Relaxed structures: Fm-3m SrTe(100) on F-43m NdPdBi(100)

2 cells of SrTe(100) on 2 of NdPdBi(100), with [010] along [001]; the film is strained by +1.8% and +1.8% in the plane and −0.3% along its normal. The learned potential PET-MAD placed the film on the substrate, for up to three pairs of terminations. DFT then relaxed up to 6 Å on each side of the interface, with the rest of the substrate held and the rest of the film rigid, and the same atoms of each slab alone.

The interface (14 Bi, 14 Nd, 14 Pd, 12 Sr and 12 Te atoms), relaxed in r2SCAN+rVV10:
66
Lattice="4.8059 4.8059 0 -4.8059 4.8059 0 0 0 56" pbc="T T F"
Pd -0.009 2.409 7.082
Nd -0.006 4.85 8.406
Bi -2.35 7.218 8.37
Bi 2.336 7.218 8.369
Nd -0.005 9.589 8.409
Pd -2.406 4.811 10.137
Pd 2.395 4.81 10.137
Nd -2.404 2.407 11.824
Nd 2.4 2.407 11.825
Bi -0.004 4.81 11.842
Bi 4.803 4.806 11.841
Pd 0 2.403 13.567
Pd 0 7.209 13.567
Nd 0 0 15.266
Bi -2.403 2.403 15.266
Bi 2.403 2.403 15.266
Nd 0 4.806 15.266
Pd -2.403 4.806 16.965
Pd 2.403 4.806 16.965
Bi 0 0 18.664
Nd -2.403 2.403 18.664
Nd 2.403 2.403 18.664
Bi 0 4.806 18.664
Pd 0 2.403 20.363
Pd 0 7.209 20.363
Nd 0 0 22.062
Bi -2.403 2.403 22.062
Bi 2.403 2.403 22.062
Nd 0 4.806 22.062
Pd -2.403 4.806 23.761
Pd 2.403 4.806 23.761
Nd -2.402 2.412 25.457
Bi 0.009 4.806 25.469
Bi 4.798 4.806 25.469
Nd -2.402 7.199 25.457
Pd 0.002 2.402 27.156
Pd 0.002 7.208 27.156
Bi -2.401 2.403 28.831
Bi -2.401 7.208 28.831
Nd 0.087 4.805 28.888
Nd 4.725 4.805 28.888
Pd -2.4 4.805 30.378
Sr 2.407 2.525 32.239
Te -4.712 4.805 32.184
Te -0.087 4.805 32.184
Sr 2.407 7.085 32.24
Te 2.407 2.425 35.546
Sr -4.775 4.806 35.534
Sr -0.022 4.806 35.534
Te 2.407 7.186 35.546
Sr -2.399 2.403 38.857
Te -4.802 4.805 38.857
Te 0.004 4.805 38.857
Sr -2.399 7.208 38.857
Te -2.399 2.403 42.186
Sr -4.802 4.805 42.186
Sr 0.004 4.805 42.186
Te -2.399 7.208 42.186
Sr -2.391 2.407 45.521
Te -4.8 4.809 45.479
Te 0.006 4.809 45.479
Sr -2.391 7.213 45.521
Sr -4.795 4.807 48.722
Sr 0.01 4.807 48.722
Te -2.395 2.405 48.843
Te -2.395 7.211 48.843

The slab of F-43m NdPdBi(100) alone (14 Bi, 14 Nd and 14 Pd atoms), relaxed in r2SCAN+rVV10:
42
Lattice="4.8059 4.8059 0 -4.8059 4.8059 0 0 0 38.4" pbc="T T F"
Pd -0.009 2.409 7.629
Bi -2.35 7.218 8.918
Bi 2.336 7.218 8.916
Nd -0.006 4.85 8.953
Nd -0.005 9.589 8.956
Pd -2.406 4.811 10.684
Pd 2.395 4.81 10.684
Nd -2.404 2.407 12.371
Nd 2.4 2.407 12.372
Bi -0.004 4.81 12.39
Bi 4.803 4.806 12.388
Pd 0 2.403 14.114
Pd 0 7.209 14.114
Nd 0 0 15.813
Bi -2.403 2.403 15.813
Bi 2.403 2.403 15.813
Nd 0 4.806 15.813
Pd -2.403 4.806 17.512
Pd 2.403 4.806 17.512
Bi 0 0 19.211
Nd -2.403 2.403 19.211
Nd 2.403 2.403 19.211
Bi 0 4.806 19.211
Pd 0 2.403 20.91
Pd 0 7.209 20.91
Nd 0 0 22.61
Bi -2.403 2.403 22.61
Bi 2.403 2.403 22.61
Nd 0 4.806 22.61
Pd -2.403 4.806 24.309
Pd 2.403 4.806 24.309
Nd -2.402 2.412 26.009
Bi 0.007 4.806 25.994
Bi 4.801 4.806 25.994
Nd -2.402 7.2 26.009
Pd 0.002 2.402 27.671
Pd 0.002 7.208 27.671
Nd 0.068 4.806 29.337
Nd 4.743 4.806 29.337
Bi 2.405 2.485 29.446
Bi 2.405 7.126 29.445
Pd -2.4 4.805 30.613

The strained slab of Fm-3m SrTe(100) alone (12 Sr and 12 Te atoms), relaxed in r2SCAN+rVV10:
24
Lattice="4.8059 4.8059 0 -4.8059 4.8059 0 0 0 30.24" pbc="T T F"
Te -4.801 4.807 6.799
Te 0.005 4.807 6.799
Sr -2.396 2.402 6.92
Sr -2.396 7.208 6.92
Sr -4.802 4.806 10.121
Sr 0.003 4.806 10.121
Te -2.401 2.404 10.162
Te 2.404 2.404 10.162
Sr -2.402 2.401 13.455
Te -4.805 4.804 13.455
Te 0.001 4.804 13.455
Sr -2.402 7.207 13.455
Te -2.402 2.401 16.784
Sr -4.805 4.804 16.784
Sr 0.001 4.804 16.784
Te -2.402 7.207 16.784
Sr -2.394 2.406 20.118
Te -4.803 4.808 20.077
Te 0.003 4.808 20.077
Sr -2.394 7.212 20.118
Sr -4.798 4.806 23.319
Sr 0.008 4.806 23.319
Te -2.398 2.404 23.441
Te -2.398 7.21 23.441
